Relaxed surfaces of Zr3Al3C5 (P63/mmc)

Miller indices refer to the conventional cell with roughly a = 3.3 Å, c = 27.6 Å. A slab's termination, or an adsorbate's site, needn't be the most stable one. Unless it was free, the lattice is the bulk crystal's, which may come from another functional.

A (0001) slab with AlC beyond the crystal's formula (Al7C11Zr6), relaxed in r2SCAN:
24
Lattice="3.3484 0 0 -1.6742 2.8998 0 0 0 42.6382" pbc="T T F"
Al 0 0 7.235
C 1.674 0.967 7.431
Al 1.674 0.967 9.398
C 0 0 10.288
Zr 0 1.933 11.698
C 1.674 0.967 13.039
Zr 0 0 14.385
C 0 1.933 15.796
Zr 1.674 0.967 17.05
C 0 0 18.622
Al 0 1.933 19.312
Al 0 0 21.319
C 0 1.933 21.319
Al 0 1.933 23.326
C 0 0 24.017
Zr 1.674 0.967 25.589
C 0 1.933 26.843
Zr 0 0 28.253
C 1.674 0.967 29.599
Zr 0 1.933 30.94
C 0 0 32.35
Al 1.674 0.967 33.241
C 1.674 0.967 35.207
Al 0 0 35.404

A (0001) slab with Al2C4Zr3 beyond the crystal's formula (Al8C14Zr9), relaxed in r2SCAN:
31
Lattice="3.3484 0 0 -1.6742 2.8998 0 0 0 52.4429" pbc="T T F"
Al 1.674 0.967 7.567
C 0 0 8.059
Zr 0 1.933 9.817
C 1.674 0.967 11.013
Zr 0 0 12.406
C 0 1.933 13.798
Zr 1.674 0.967 15.03
C 0 0 16.628
Al 0 1.933 17.293
Al 0 0 19.266
C 0 1.933 19.306
Al 0 1.933 21.308
C 0 0 22.018
Zr 1.674 0.967 23.574
C 0 1.933 24.836
Zr 0 0 26.221
C 1.674 0.967 27.607
Zr 0 1.933 28.869
C 0 0 30.425
Al 1.674 0.967 31.135
C 1.674 0.967 33.137
Al 0 0 33.177
Al 1.674 0.967 35.15
C 0 0 35.815
Zr 0 1.933 37.413
C 1.674 0.967 38.645
Zr 0 0 40.037
C 0 1.933 41.43
Zr 1.674 0.967 42.626
C 0 0 44.384
Al 0 1.933 44.876

A (0001) slab with Al3C beyond the crystal's formula (Al9C11Zr6), relaxed in r2SCAN:
26
Lattice="3.3484 0 0 -1.6742 2.8998 0 0 0 46.6526" pbc="T T F"
Al 1.674 0.967 7.428
Al 0 0 9.543
C 1.674 0.967 9.495
Al 1.674 0.967 11.52
C 0 0 12.193
Zr 0 1.933 13.784
C 1.674 0.967 15.03
Zr 0 0 16.419
C 0 1.933 17.805
Zr 1.674 0.967 19.057
C 0 0 20.632
Al 0 1.933 21.32
Al 0 0 23.326
C 0 1.933 23.326
Al 0 1.933 25.333
C 0 0 26.021
Zr 1.674 0.967 27.595
C 0 1.933 28.847
Zr 0 0 30.234
C 1.674 0.967 31.623
Zr 0 1.933 32.868
C 0 0 34.459
Al 1.674 0.967 35.132
Al 0 0 37.109
C 1.674 0.967 37.158
Al 1.674 0.967 39.225
